Relaxed structures from a DFT study of SiMe3(NHSiMe3) adsorbed on bare Ge(100), with buckled dimers (p(2×2))

They can include metastable forms and reference structures, such as a clean host or a free molecule. Learned potentials proposed many of the starting structures, and made any amorphous part.

A slab (C6Ge56H35NSi2), relaxed in r2SCAN+rVV10 with the first 32 atoms held:
100
Lattice="11.3135 0 0 0 11.3135 0 0 0 34" pbc="T T F"
H 3.683 0.842 5.007
H 9.322 0.855 5
H 4.815 1.974 5.007
H 10.459 1.992 5
H 0.855 3.665 5
H 6.498 3.683 5.007
H 1.992 4.802 5
H 7.63 4.815 5.007
H 3.665 6.511 5
H 9.34 6.498 5.007
H 4.802 7.649 5
H 10.472 7.63 5.007
H 0.842 9.34 5.007
H 6.511 9.322 5
H 1.974 10.472 5.007
H 7.649 10.459 5
Ge 2.828 0 5.938
Ge 8.485 0 5.938
Ge 0 2.828 5.938
Ge 5.657 2.828 5.938
Ge 2.828 5.657 5.938
Ge 8.485 5.657 5.938
Ge 0 8.485 5.938
Ge 5.657 8.485 5.938
Ge 1.414 1.414 7.353
Ge 7.071 1.414 7.353
Ge 4.243 4.243 7.353
Ge 9.899 4.243 7.353
Ge 1.414 7.071 7.353
Ge 7.071 7.071 7.353
Ge 4.243 9.899 7.353
Ge 9.899 9.899 7.353
Ge 11.307 0.01 8.755
Ge 8.527 2.789 8.757
Ge 2.787 2.874 8.758
Ge 0.015 5.651 8.764
Ge 5.648 5.666 8.761
Ge 2.878 8.433 8.764
Ge 8.438 8.523 8.754
Ge 5.66 11.304 8.765
Ge 4.231 1.456 10.088
Ge 7.098 4.229 10.082
Ge 9.872 7.09 10.077
Ge 1.446 9.885 10.072
Ge 9.923 1.396 10.248
Ge 1.419 4.279 10.267
Ge 4.26 7.034 10.278
Ge 7.031 9.892 10.257
Ge 11.301 8.505 11.444
Ge 2.834 0.012 11.463
Ge 5.645 2.87 11.472
Ge 8.473 5.677 11.47
Ge 0.004 2.851 11.691
Ge 8.462 11.308 11.669
Ge 2.852 5.646 11.777
Ge 5.655 8.447 11.75
Ge 1.558 1.474 13.032
Ge 7.073 1.535 12.987
Ge 9.737 4.199 13.027
Ge 1.405 7.245 13.039
Ge 9.827 9.763 13.017
Ge 4.291 4.082 13.129
Ge 7.21 7.02 13.086
Ge 4.067 9.844 13.059
Ge 4.958 0.658 13.807
Ge 10.589 6.347 13.822
Ge 0.629 10.679 13.779
Ge 6.368 4.97 14.257
Ge 3.29 2.33 14.643
Ge 8.127 3.107 14.609
Ge 8.915 8.065 14.62
Ge 2.277 9.01 14.623
H 3.485 6.424 14.813
H 2.988 4.896 15.564
C 3.23 5.944 15.758
H 9.411 4.929 16.031
H 2.33 6.435 16.14
H 6.591 6.668 16.086
N 6.209 5.747 16.334
H 4.89 8.534 16.826
C 9.16 5.293 17.027
Si 4.555 6.101 17.033
H 6.215 2.896 17.14
H 9.441 6.346 17.094
Si 7.388 5.059 17.551
H 9.775 4.731 17.739
C 4.649 7.856 17.651
H 7.803 2.65 17.844
C 6.915 3.284 17.883
H 4.029 3.861 17.929
H 3.674 8.167 18.034
C 4.09 4.866 18.351
H 5.389 7.999 18.438
H 3.076 5.136 18.665
H 6.457 3.175 18.868
H 7.608 7.118 18.917
C 7.306 6.087 19.118
H 4.712 4.832 19.242
H 6.349 6.106 19.636
H 8.046 5.67 19.81

A slab (C6Ge56H35NSi2), relaxed in r2SCAN+rVV10 with the first 32 atoms held:
100
Lattice="11.3135 0 0 0 11.3135 0 0 0 34" pbc="T T F"
H 3.683 0.842 5.007
H 9.322 0.855 5
H 4.815 1.974 5.007
H 10.459 1.992 5
H 0.855 3.665 5
H 6.498 3.683 5.007
H 1.992 4.802 5
H 7.63 4.815 5.007
H 3.665 6.511 5
H 9.34 6.498 5.007
H 4.802 7.649 5
H 10.472 7.63 5.007
H 0.842 9.34 5.007
H 6.511 9.322 5
H 1.974 10.472 5.007
H 7.649 10.459 5
Ge 2.828 0 5.938
Ge 8.485 0 5.938
Ge 0 2.828 5.938
Ge 5.657 2.828 5.938
Ge 2.828 5.657 5.938
Ge 8.485 5.657 5.938
Ge 0 8.485 5.938
Ge 5.657 8.485 5.938
Ge 1.414 1.414 7.353
Ge 7.071 1.414 7.353
Ge 4.243 4.243 7.353
Ge 9.899 4.243 7.353
Ge 1.414 7.071 7.353
Ge 7.071 7.071 7.353
Ge 4.243 9.899 7.353
Ge 9.899 9.899 7.353
Ge 11.306 0.007 8.761
Ge 8.528 2.785 8.761
Ge 2.787 2.872 8.761
Ge 0.008 5.646 8.757
Ge 5.645 5.666 8.759
Ge 2.873 8.44 8.761
Ge 8.441 8.532 8.76
Ge 5.668 11.305 8.758
Ge 4.223 1.431 10.08
Ge 7.083 4.217 10.079
Ge 9.876 7.089 10.073
Ge 1.434 9.872 10.082
Ge 9.922 1.394 10.261
Ge 1.396 4.268 10.26
Ge 4.268 7.053 10.265
Ge 7.051 9.926 10.264
Ge 2.827 0.002 11.46
Ge 5.653 2.824 11.474
Ge 8.473 5.657 11.453
Ge 11.309 8.475 11.461
Ge 8.493 0 11.723
Ge 0.004 2.831 11.714
Ge 2.827 5.664 11.721
Ge 5.657 8.495 11.723
Ge 1.577 1.441 13.034
Ge 9.754 4.243 13.018
Ge 9.885 9.736 13.035
Ge 7.113 1.569 13.069
Ge 4.209 4.096 13.061
Ge 7.238 7.122 13.057
Ge 1.461 7.248 13.056
Ge 4.088 9.88 13.062
Ge 4.969 0.703 13.85
Ge 6.347 4.989 13.828
Ge 10.652 6.354 13.869
Ge 0.679 10.645 13.897
Ge 8.053 3.316 14.624
Ge 3.263 2.385 14.659
Ge 8.94 8.064 14.678
Ge 2.4 8.93 14.696
H 10.551 0.691 15.489
H 0.554 4.41 15.713
H 10.502 5.433 16.251
C 11.021 0.307 16.403
H 0.754 0.619 16.443
H 10.947 10.528 16.441
C 0.175 5.034 16.526
H 7.849 0.882 16.708
H 0.86 5.872 16.683
H 9.275 3.138 17.229
C 8.274 0.495 17.64
H 8.213 10.718 17.603
Si 10.039 1.062 17.838
N 10.07 2.785 17.757
H 1.905 2.498 17.851
Si 11.249 4.006 18.088
H 7.646 0.844 18.462
C 1.556 3.228 18.585
H 2.324 4.002 18.66
H 9.706 5.63 19.146
C 10.783 0.429 19.428
C 10.653 5.163 19.428
H 0.544 0.607 19.481
H 10.626 10.664 19.506
H 1.489 2.739 19.558
H 0.06 5.962 19.618
H 10.316 0.899 20.296
H 10.49 4.626 20.365

A slab (C6Ge56H35NSi2), relaxed in r2SCAN+rVV10 with the first 32 atoms held:
100
Lattice="11.3135 0 0 0 11.3135 0 0 0 34" pbc="T T F"
H 3.683 0.842 5.007
H 9.322 0.855 5
H 4.815 1.974 5.007
H 10.459 1.992 5
H 0.855 3.665 5
H 6.498 3.683 5.007
H 1.992 4.802 5
H 7.63 4.815 5.007
H 3.665 6.511 5
H 9.34 6.498 5.007
H 4.802 7.649 5
H 10.472 7.63 5.007
H 0.842 9.34 5.007
H 6.511 9.322 5
H 1.974 10.472 5.007
H 7.649 10.459 5
Ge 2.828 0 5.938
Ge 8.485 0 5.938
Ge 0 2.828 5.938
Ge 5.657 2.828 5.938
Ge 2.828 5.657 5.938
Ge 8.485 5.657 5.938
Ge 0 8.485 5.938
Ge 5.657 8.485 5.938
Ge 1.414 1.414 7.353
Ge 7.071 1.414 7.353
Ge 4.243 4.243 7.353
Ge 9.899 4.243 7.353
Ge 1.414 7.071 7.353
Ge 7.071 7.071 7.353
Ge 4.243 9.899 7.353
Ge 9.899 9.899 7.353
Ge 11.301 0.008 8.752
Ge 8.522 2.787 8.76
Ge 2.79 2.877 8.754
Ge 0.017 5.651 8.764
Ge 5.65 5.663 8.764
Ge 2.878 8.432 8.765
Ge 8.438 8.527 8.753
Ge 5.661 11.308 8.767
Ge 4.23 1.462 10.087
Ge 7.088 4.219 10.093
Ge 9.87 7.089 10.072
Ge 1.431 9.876 10.066
Ge 9.916 1.389 10.25
Ge 1.426 4.278 10.263
Ge 4.271 7.04 10.28
Ge 7.034 9.897 10.258
Ge 2.817 0.015 11.432
Ge 5.629 2.87 11.501
Ge 8.469 5.678 11.459
Ge 11.297 8.494 11.452
Ge 0.01 2.843 11.671
Ge 8.459 11.304 11.688
Ge 2.864 5.648 11.773
Ge 5.661 8.46 11.753
Ge 1.556 1.468 13.012
Ge 7.082 1.546 13.017
Ge 9.769 4.215 12.993
Ge 1.431 7.239 13.037
Ge 9.829 9.75 13.039
Ge 4.057 9.886 13.02
Ge 7.23 7.029 13.085
Ge 4.277 4.098 13.163
Ge 4.949 0.691 13.826
Ge 10.629 6.334 13.816
Ge 0.635 10.67 13.773
Ge 6.371 4.996 14.256
Ge 8.176 3.15 14.584
Ge 8.952 8.017 14.636
Ge 2.298 9.008 14.598
Ge 3.24 2.351 14.659
H 5.522 8.393 14.904
H 3.255 5.967 15.099
C 5.434 8.435 15.99
H 6.037 2.521 16.15
C 3.346 5.993 16.186
H 4.739 9.238 16.239
H 7.078 6.332 16.288
N 6.272 5.708 16.413
H 6.42 8.704 16.386
H 3.333 4.956 16.538
H 9.13 4.882 16.575
H 2.463 6.499 16.581
Si 4.891 6.839 16.77
C 6.043 2.81 17.2
H 5.003 2.834 17.541
C 8.726 4.578 17.542
Si 6.861 4.44 17.578
H 6.553 2.018 17.755
H 9.196 3.626 17.8
H 9.037 5.32 18.285
C 4.652 7.262 18.574
H 3.917 8.075 18.573
H 5.555 7.645 19.052
H 4.247 6.458 19.185
C 6.408 4.763 19.365
H 5.348 4.629 19.583
H 6.725 5.735 19.741
H 6.95 4.001 19.936

A slab (C6Ge56H35NSi2), relaxed in r2SCAN+rVV10 with the first 32 atoms held:
100
Lattice="11.3135 0 0 0 11.3135 0 0 0 34" pbc="T T F"
H 3.683 0.842 5.007
H 9.322 0.855 5
H 4.815 1.974 5.007
H 10.459 1.992 5
H 0.855 3.665 5
H 6.498 3.683 5.007
H 1.992 4.802 5
H 7.63 4.815 5.007
H 3.665 6.511 5
H 9.34 6.498 5.007
H 4.802 7.649 5
H 10.472 7.63 5.007
H 0.842 9.34 5.007
H 6.511 9.322 5
H 1.974 10.472 5.007
H 7.649 10.459 5
Ge 2.828 0 5.938
Ge 8.485 0 5.938
Ge 0 2.828 5.938
Ge 5.657 2.828 5.938
Ge 2.828 5.657 5.938
Ge 8.485 5.657 5.938
Ge 0 8.485 5.938
Ge 5.657 8.485 5.938
Ge 1.414 1.414 7.353
Ge 7.071 1.414 7.353
Ge 4.243 4.243 7.353
Ge 9.899 4.243 7.353
Ge 1.414 7.071 7.353
Ge 7.071 7.071 7.353
Ge 4.243 9.899 7.353
Ge 9.899 9.899 7.353
Ge 11.304 0.007 8.758
Ge 8.53 2.783 8.761
Ge 2.784 2.876 8.758
Ge 0.009 5.65 8.761
Ge 5.65 5.664 8.761
Ge 2.874 8.438 8.761
Ge 8.441 8.528 8.759
Ge 5.664 11.306 8.76
Ge 4.219 1.44 10.076
Ge 7.093 4.219 10.082
Ge 9.876 7.092 10.083
Ge 1.433 9.876 10.076
Ge 9.924 1.392 10.261
Ge 1.395 4.268 10.263
Ge 4.264 7.044 10.264
Ge 7.047 9.917 10.259
Ge 5.661 2.824 11.467
Ge 8.486 5.656 11.472
Ge 0.003 8.481 11.47
Ge 2.827 11.31 11.452
Ge 0.006 2.829 11.715
Ge 2.838 5.649 11.731
Ge 5.658 8.479 11.719
Ge 8.484 11.308 11.71
Ge 1.579 1.454 13.048
Ge 7.113 1.569 13.037
Ge 4.089 9.882 13.023
Ge 4.217 4.072 13.068
Ge 9.752 4.204 13.058
Ge 7.217 7.091 13.062
Ge 1.447 7.217 13.066
Ge 9.86 9.745 13.053
Ge 0.678 10.641 13.813
Ge 5.001 0.671 13.879
Ge 6.356 4.947 13.859
Ge 10.623 6.34 13.852
Ge 2.37 8.97 14.621
Ge 3.274 2.375 14.687
Ge 8.057 3.246 14.669
Ge 8.925 8.037 14.662
H 3.652 6.043 15.547
H 6.465 10.367 15.665
H 4.921 11.143 16.17
H 6.781 6.189 16.287
C 5.94 10.868 16.484
C 3.449 5.874 16.61
H 4.002 8.609 16.738
H 6.477 0.465 16.758
H 3.384 4.794 16.765
H 2.467 6.304 16.828
H 6.363 4.768 17.268
C 6.431 5.859 17.273
N 4.795 8.334 17.315
Si 4.778 6.64 17.677
H 7.936 8.577 17.729
Si 5.713 9.661 17.918
H 7.212 6.133 17.988
C 7.368 9.058 18.528
H 7.96 9.895 18.907
H 3.856 10.947 18.942
H 7.256 8.341 19.346
C 4.827 10.58 19.284
C 4.405 6.324 19.483
H 5.404 0.128 19.633
H 4.414 5.255 19.71
H 3.424 6.718 19.755
H 5.145 6.801 20.131
H 4.648 9.927 20.141
